Relaxed surfaces of WSc2Al3 (P4332)

Miller indices refer to the conventional cell with roughly a = 7.6 Å. A slab's termination, or an adsorbate's site, needn't be the most stable one. Unless it was free, the lattice is the bulk crystal's, which may come from another functional.

A (331) slab (72 Al, 48 Sc and 24 W atoms), relaxed in r2SCAN with the first 71 atoms held:
144
Lattice="10.7145 0 0 5.3572 23.3517 0 0 0 27.8691" pbc="T T F"
Sc 10.647 0.047 11.567
Sc 2.679 11.614 11.611
Sc 8.104 11.723 11.567
Al 5.323 18.396 11.729
Al 2.747 6.76 11.773
W 8.036 6.76 11.773
Al 10.68 18.475 11.818
Sc 2.679 1.906 11.935
Sc 8.104 1.797 11.979
Sc 10.647 13.473 11.979
Sc 5.357 13.551 12.067
Al 1.374 4.57 12.598
W 4.018 4.609 12.642
Al 9.375 4.625 12.575
Al 6.662 4.664 12.62
Al 5.289 10.447 12.642
W 10.714 10.447 12.642
W 4.018 16.285 12.642
Al 13.427 22.178 12.62
Al 6.662 16.23 12.664
Al 9.375 16.269 12.709
Al 12.088 16.324 12.687
Al 8.07 22.068 12.664
Sc 5.357 7.343 13.217
Sc 10.647 7.421 13.305
Sc 13.393 18.988 13.349
Sc 8.104 19.097 13.305
Al 10.68 2.419 13.467
W 8.036 14.134 13.511
Al 13.462 14.134 13.511
Al 5.323 2.497 13.556
Sc 8.104 9.171 13.717
Sc 2.679 9.28 13.673
Sc 10.647 20.847 13.717
Sc 5.357 20.925 13.805
Al 12.088 11.944 14.336
Al 9.375 11.999 14.313
Al 1.305 0.252 14.402
Al 4.018 0.292 14.447
Al 6.731 0.347 14.425
W 9.375 0.307 14.38
Al 2.713 6.09 14.402
Al 8.07 6.2 14.358
W 4.018 11.983 14.38
Al 6.662 12.038 14.358
Al 5.289 17.821 14.38
W 10.714 17.821 14.38
Sc 2.746 3.119 15.043
Sc 5.357 14.717 14.955
Sc 10.647 14.795 15.043
Sc 8.036 3.01 15.087
Al 10.68 9.793 15.205
W 8.036 21.508 15.249
Al 13.462 21.508 15.249
Al 5.323 9.872 15.294
Sc 13.393 16.654 15.412
Sc 5.289 4.869 15.456
Sc 10.714 4.947 15.544
Sc 8.104 16.545 15.456
W 5.357 1.844 16.118
Al 10.646 1.844 16.118
Al 12.02 7.626 16.141
W 9.375 7.681 16.118
Al 13.427 13.464 16.141
Al 8.07 13.574 16.096
Al 12.088 19.318 16.074
Al 6.662 19.412 16.096
Al 9.375 19.373 16.052
W 14.732 19.357 16.118
Al 4.018 7.666 16.185
Al 6.731 7.721 16.163
Al 13.349 23.019 7.411
Sc 13.502 20.196 8.337
Al 10.554 3.782 8.35
Sc 7.864 20.16 8.384
Sc 5.21 21.987 8.733
Sc 10.677 22.279 8.782
Al 1.394 1.492 9.209
W 5.363 19.007 9.156
Al 10.855 19.073 9.168
W 4.004 1.499 9.333
Al 6.617 1.521 9.263
Al 9.349 1.496 9.333
Al 8.142 7.22 9.256
W 13.398 22.698 9.917
Sc 2.716 4.044 9.961
Sc 8.137 4.301 10
Sc 5.396 16.153 9.98
Al 8.025 22.727 10.05
Al 10.622 11.181 10.166
Sc 7.967 17.893 10.345
Sc 10.626 6.089 10.425
Sc 13.51 17.815 10.377
Sc 5.352 6.327 10.507
W 9.308 20.494 10.749
W 10.759 3.173 10.787
Al 5.321 3.081 10.902
Al 7.962 14.763 10.884
Al 6.656 20.527 10.933
Al 14.719 20.555 10.893
W 4.022 8.886 11.031
Al 6.635 8.925 10.984
Al 9.359 8.914 10.997
Al 12.12 8.901 10.987
Al 13.392 14.663 10.956
Al 11.99 20.691 10.953
Sc 5.223 0.017 11.498
Sc 5.368 22 16.51
Sc 10.67 22.206 16.603
Sc 2.735 10.584 16.726
Sc 8.109 10.415 16.817
Al 10.66 17.11 16.893
Sc 2.796 0.663 17.022
Al 8.084 5.527 16.973
Al 5.276 17.235 17.016
Sc 8.051 0.895 17.068
W 2.623 5.567 17.12
Sc 5.211 12.341 17.222
Sc 10.679 12.342 17.229
Al 4.014 3.398 17.744
W 9.36 3.407 17.735
Al 1.262 3.345 17.781
Al 6.749 3.428 17.787
Al 6.731 15.138 17.823
W 9.381 15.083 17.836
Al 8.225 21.189 17.784
Al 10.653 9.225 17.86
Al 11.979 14.945 17.864
Al 4.045 15.011 17.916
W 5.36 9.155 17.987
Sc 10.688 5.976 18.264
Sc 5.25 6.156 18.331
Al 5.306 1.119 18.572
Sc 2.752 7.983 18.711
Al 8.159 12.924 18.657
W 13.376 12.909 18.724
Sc 8.049 8.214 18.753
Al 3.966 10.814 19.388
Al 11.988 10.84 19.44
Al 6.805 10.734 19.46
W 9.368 10.811 19.476
Al 2.779 4.956 19.572
Sc 10.658 13.401 19.929
Al 5.299 8.303 20.332
